Relaxed crystal structures

SrMg2MnH8 (P-3m1), relaxed in r2SCAN:
{"group": "P-3m1", "cell": {"a": 4.567, "c": 6.495}, "sites": [["Sr", "1a", 0, 0, 0], ["Mg", "2d", "1/3", "2/3", 0.3783], ["Mn", "1b", 0, 0, 0.5], ["H", "2d", "1/3", "2/3", 0.0855], ["H", "6i", 0.1677, 0.8323, 0.6406]]}

RbMg2Mn2As3 (P4mm), relaxed in r2SCAN:
{"group": "P4mm", "cell": {"a": 4.34, "c": 10.412}, "sites": [["Rb", "1a", 0, 0, 0], ["As", "1b", 0.5, 0.5, 0.2096], ["Mn", "2c", 0.5, 0, 0.3366], ["As", "1a", 0, 0, 0.4839], ["Mg", "2c", 0.5, 0, 0.6504], ["As", "1b", 0.5, 0.5, 0.7845]]}

BaMgMn4As4 (I4mm), relaxed in r2SCAN:
{"group": "I4mm", "cell": {"a": 4.101, "c": 26.249}, "sites": [["Ba", "2a", 0, 0, 0], ["As", "2a", 0, 0, 0.5774], ["Mn", "4b", 0, 0.5, 0.1338], ["As", "2a", 0, 0, 0.1936], ["Mg", "2a", 0, 0, 0.723], ["As", "2a", 0, 0, 0.8197], ["Mn", "4b", 0, 0.5, 0.3735], ["As", "2a", 0, 0, 0.4315]]}

BaMgMn4As4 (I-4m2), relaxed in r2SCAN:
{"group": "I-4m2", "cell": {"a": 4.16, "c": 26.072}, "sites": [["Mg", "2a", 0, 0, 0], ["Ba", "2c", 0, 0.5, 0.25], ["Mn", "4e", 0, 0, 0.1211], ["Mn", "4e", 0, 0, 0.6191], ["As", "4f", 0, 0.5, 0.0636], ["As", "4f", 0, 0.5, 0.8233]]}

MgMn5As4 (Aea2), relaxed in r2SCAN:
{"group": "Aea2", "cell": {"a": 5.952, "b": 12.137, "c": 11.926}, "sites": [["Mn", "4a", 0, 0, 0.997], ["Mg", "4a", 0, 0, 0.267], ["Mn", "8b", -0.0121, 0.2577, 0.0058], ["Mn", "8b", -0.0211, 0.2595, 0.2534], ["As", "8b", 0.2214, 0.1309, 0.128], ["As", "8b", 0.7433, 0.1328, 0.381]]}

MgMn5As4 (Ima2), relaxed in r2SCAN:
{"group": "Ima2", "cell": {"a": 6.063, "b": 5.894, "c": 23.908}, "sites": [["Mg", "4a", 0, 0, 0], ["Mn", "4a", 0, 0, 0.1288], ["Mn", "4a", 0, 0, 0.6278], ["Mn", "4a", 0, 0, 0.2495], ["Mn", "4a", 0, 0, 0.3774], ["Mn", "4a", 0, 0, 0.8654], ["As", "4b", 0.25, 0.2472, 0.0677], ["As", "4b", 0.25, 0.7509, 0.1885], ["As", "4b", 0.25, 0.2312, 0.3125], ["As", "4b", 0.25, 0.7313, 0.4306]]}

MgMn4BeAs4 (P222), relaxed in r2SCAN:
{"group": "P222", "cell": {"a": 6.038, "b": 5.82, "c": 11.537}, "sites": [["Mg", "1a", 0, 0, 0], ["Mg", "1b", 0.5, 0, 0], ["Be", "1d", 0, 0, 0.5], ["Be", "1g", 0, 0.5, 0.5], ["Mn", "2q", 0, 0, 0.265], ["Mn", "2s", 0, 0.5, 0.2526], ["Mn", "2r", 0.5, 0, 0.2826], ["Mn", "2t", 0.5, 0.5, 0.2707], ["As", "4u", 0.2596, 0.2412, 0.1427], ["As", "4u", 0.7744, 0.2569, 0.3938]]}

MgMn4GeAs2 (Aem2), relaxed in r2SCAN:
{"group": "Aem2", "cell": {"a": 6.083, "b": 6.078, "c": 17.649}, "sites": [["Mg", "4a", 0, 0, 0.995], ["Mn", "4a", 0, 0, 0.177], ["Mn", "4b", 0.5, 0, 0.0084], ["Mn", "4b", 0.5, 0, 0.1706], ["Mn", "4b", 0.5, 0, 0.3359], ["Ge", "4c", 0.2456, 0.25, 0.0909], ["As", "4c", 0.7389, 0.25, 0.2535], ["As", "4c", 0.2758, 0.25, 0.4212]]}

MgMn5As4 (Cm), relaxed in r2SCAN:
{"group": "Cm", "cell": {"a": 11.912, "b": 11.903, "c": 8.358, "beta": 134.23}, "sites": [["Mn", "4b", 0.99, 0.1298, 0], ["Mg", "4b", 0.2588, 0.1421, -0.0073], ["Mn", "4b", 0.2549, 0.1269, 0.5186], ["Mn", "4b", 0.518, 0.1299, 0.5309], ["Mn", "4b", 0.7501, 0.117, 0.4911], ["Mn", "4b", 0.9743, 0.1183, 0.4697], ["As", "2a", 0.2541, 0, 0.259], ["As", "2a", 0.7349, 0, 0.2311], ["As", "4b", 0.5165, 0.2498, 0.275], ["As", "2a", 0.7529, 0, 0.7546], ["As", "2a", 0.2281, 0, 0.7286], ["As", "4b", 0.4893, 0.2553, 0.7414]]}

MgMn2As2 (P-3m1), relaxed in HSE06:
{"group": "P-3m1", "cell": {"a": 4.182, "c": 6.66}, "sites": [["Mg", "1a", 0, 0, 0], ["Mn", "2d", "1/3", "2/3", 0.6337], ["As", "2d", "1/3", "2/3", 0.236]]}

MgMn5As4 (P-4m2), relaxed in r2SCAN:
{"group": "P-4m2", "cell": {"a": 4.161, "c": 12.254}, "sites": [["Mg", "1a", 0, 0, 0], ["Mn", "1c", 0.5, 0.5, 0.5], ["Mn", "2e", 0, 0, 0.258], ["Mn", "2f", 0.5, 0.5, 0.2533], ["As", "2g", 0, 0.5, 0.1355], ["As", "2g", 0, 0.5, 0.6249]]}

MgMn5As4 (P-3m1), relaxed in r2SCAN:
{"group": "P-3m1", "cell": {"a": 4.121, "c": 12.975}, "sites": [["Mg", "1a", 0, 0, 0], ["Mn", "1b", 0, 0, 0.5], ["Mn", "2d", "1/3", "2/3", 0.3182], ["Mn", "2d", "1/3", "2/3", 0.8105], ["As", "2d", "1/3", "2/3", 0.1217], ["As", "2d", "1/3", "2/3", 0.6149]]}
